Relaxed structures: Fm-3m Cu(100) on P4/mbm Hf3Si2(100)

4 cells of Cu(100) on 1 of Hf3Si2(100), with [001] along [001]; the film is strained by +2.1% and −2.1% in the plane and +0.3% along its normal. The learned potential PET-MAD placed the film on the substrate, for up to three pairs of terminations. DFT then relaxed up to 6 Å on each side of the interface, with the rest of the substrate held and the rest of the film rigid, and the same atoms of each slab alone.

The interface (Cu28Hf12Si8), relaxed in r2SCAN+rVV10:
48
Lattice="3.6444 0 0 0 6.9865 0 0 0 38.4" pbc="T T F"
Hf 3.643 0.05 6.699
Si 3.644 2.673 7.447
Hf 1.821 4.725 7.834
Hf 1.822 1.208 8.875
Si 0 6.121 9.223
Hf 3.643 3.501 10.085
Si 0.001 0.863 10.955
Hf 1.822 5.775 11.301
Hf 1.822 2.283 12.359
Si 0 4.357 12.705
Hf 0 0 13.569
Si 0 2.629 14.434
Hf 1.822 4.7 14.781
Hf 1.822 1.198 15.849
Si 0 6.108 16.201
Hf 3.644 3.478 17.066
Si 3.644 0.86 17.889
Hf 1.822 5.747 18.29
Hf 1.821 2.289 19.303
Si 3.644 4.314 19.708
Cu 3.643 6.88 20.116
Cu 1.821 4.851 21.126
Cu 3.643 2.539 21.343
Cu 1.821 0.695 21.454
Cu 1.821 2.691 23.019
Cu 3.643 4.44 22.961
Cu 3.643 0.833 23.086
Cu 1.821 6.09 23.207
Cu 1.821 0.918 24.845
Cu 3.643 2.644 24.811
Cu 1.821 4.344 24.848
Cu 3.643 6.109 24.882
Cu 3.643 0.883 26.625
Cu 1.821 2.63 26.625
Cu 3.643 4.376 26.625
Cu 1.821 6.123 26.625
Cu 1.821 0.884 28.384
Cu 3.643 2.63 28.384
Cu 1.821 4.377 28.384
Cu 3.643 6.123 28.384
Cu 3.64 0.883 30.166
Cu 1.818 2.63 30.166
Cu 3.64 4.376 30.166
Cu 1.818 6.123 30.166
Cu 1.818 0.882 31.888
Cu 3.64 2.629 31.888
Cu 1.818 4.375 31.888
Cu 3.64 6.122 31.888

The strained slab of Fm-3m Cu(100) alone (Cu28), relaxed in r2SCAN+rVV10:
28
Lattice="3.6444 0 0 0 6.9865 0 0 0 24" pbc="T T F"
Cu 1.817 0.828 6.693
Cu 3.64 2.573 6.692
Cu 1.817 4.321 6.692
Cu 3.639 6.07 6.692
Cu 3.64 0.828 8.428
Cu 1.818 2.575 8.426
Cu 3.639 4.321 8.424
Cu 1.817 6.067 8.426
Cu 1.818 0.828 10.216
Cu 3.641 2.575 10.216
Cu 1.818 4.322 10.216
Cu 3.64 6.067 10.216
Cu 3.641 0.828 12.001
Cu 1.819 2.575 12.001
Cu 3.641 4.321 12.001
Cu 1.819 6.068 12.001
Cu 1.819 0.828 13.76
Cu 3.641 2.575 13.76
Cu 1.819 4.322 13.76
Cu 3.641 6.068 13.76
Cu 3.638 0.828 15.541
Cu 1.816 2.574 15.541
Cu 3.638 4.321 15.541
Cu 1.816 6.068 15.541
Cu 1.816 0.827 17.264
Cu 3.638 2.574 17.264
Cu 1.816 4.32 17.264
Cu 3.638 6.067 17.264

The interface (Cu28Hf12Si8), relaxed in r2SCAN+rVV10:
48
Lattice="3.6444 0 0 0 6.9865 0 0 0 38.4" pbc="T T F"
Si 0.001 2.727 6.64
Hf 1.821 4.595 7.045
Hf 1.821 1.242 7.958
Si 0 6.122 8.291
Hf 3.643 3.494 9.242
Si 0 0.864 10.034
Hf 1.822 5.783 10.401
Hf 1.822 2.263 11.48
Si 0 4.357 11.815
Hf 0 0 12.68
Si 0 2.629 13.544
Hf 1.822 4.703 13.89
Hf 1.822 1.217 14.969
Si 0 6.111 15.311
Hf 0 3.489 16.201
Si 0 0.877 17.018
Hf 1.822 5.757 17.386
Hf 1.822 2.295 18.52
Si 0 4.311 18.89
Hf 0 0.058 19.541
Cu 1.822 4.792 20.307
Cu 3.644 2.683 20.867
Cu 1.822 0.758 21.252
Cu 3.644 5.689 21.606
Cu 1.822 2.492 22.893
Cu 3.644 0.766 22.958
Cu 1.822 5.862 23.067
Cu 3.644 4.013 23.151
Cu 1.822 0.667 24.776
Cu 3.644 2.344 24.831
Cu 1.822 4.121 24.838
Cu 3.644 5.913 24.78
Cu 3.644 0.638 26.59
Cu 1.822 2.385 26.59
Cu 3.644 4.131 26.59
Cu 1.822 5.878 26.59
Cu 1.822 0.638 28.349
Cu 0 2.385 28.349
Cu 1.822 4.132 28.349
Cu 0 5.878 28.349
Cu 3.641 0.638 30.131
Cu 1.819 2.384 30.131
Cu 3.641 4.131 30.131
Cu 1.819 5.878 30.131
Cu 1.819 0.637 31.854
Cu 3.641 2.384 31.854
Cu 1.819 4.13 31.854
Cu 3.641 5.877 31.854

The interface (Cu28Hf12Si8), relaxed in r2SCAN+rVV10:
48
Lattice="3.6444 0 0 0 6.9865 0 0 0 38.4" pbc="T T F"
Hf 1.819 1.184 6.797
Si 3.642 6.174 7.036
Hf 3.641 3.489 7.802
Si 3.642 0.877 8.753
Hf 1.821 5.804 9.106
Hf 1.821 2.3 10.119
Si 3.644 4.351 10.479
Hf 3.641 6.985 11.36
Si 0 2.629 12.202
Hf 1.822 4.703 12.548
Hf 1.822 1.21 13.62
Si 0 6.122 13.966
Hf 0 3.484 14.813
Si 0.001 0.862 15.722
Hf 1.823 5.815 16.035
Hf 1.823 2.29 17.113
Si 0.001 4.357 17.349
Hf 0.001 6.959 18.492
Hf 1.823 4.672 19.214
Si 0.001 2.64 19.256
Cu 1.825 2.666 21.015
Cu 1.825 6.463 21.027
Cu 0.003 1.036 21.069
Cu 0.002 4.585 21.119
Cu 1.825 4.555 22.823
Cu 1.825 1.077 22.914
Cu 0.003 2.805 22.856
Cu 0.003 6.316 22.859
Cu 0.004 1.068 24.647
Cu 0.004 4.562 24.628
Cu 1.826 6.293 24.637
Cu 1.826 2.834 24.65
Cu 1.826 1.07 26.418
Cu 0.004 2.816 26.418
Cu 1.826 4.563 26.418
Cu 0.004 6.309 26.418
Cu 0.004 1.07 28.177
Cu 1.826 2.817 28.177
Cu 0.004 4.564 28.177
Cu 1.826 6.31 28.177
Cu 1.823 1.069 29.959
Cu 0.001 2.816 29.959
Cu 1.823 4.563 29.959
Cu 0.001 6.309 29.959
Cu 0.001 1.069 31.681
Cu 1.823 2.816 31.681
Cu 0.001 4.562 31.681
Cu 1.823 6.309 31.681
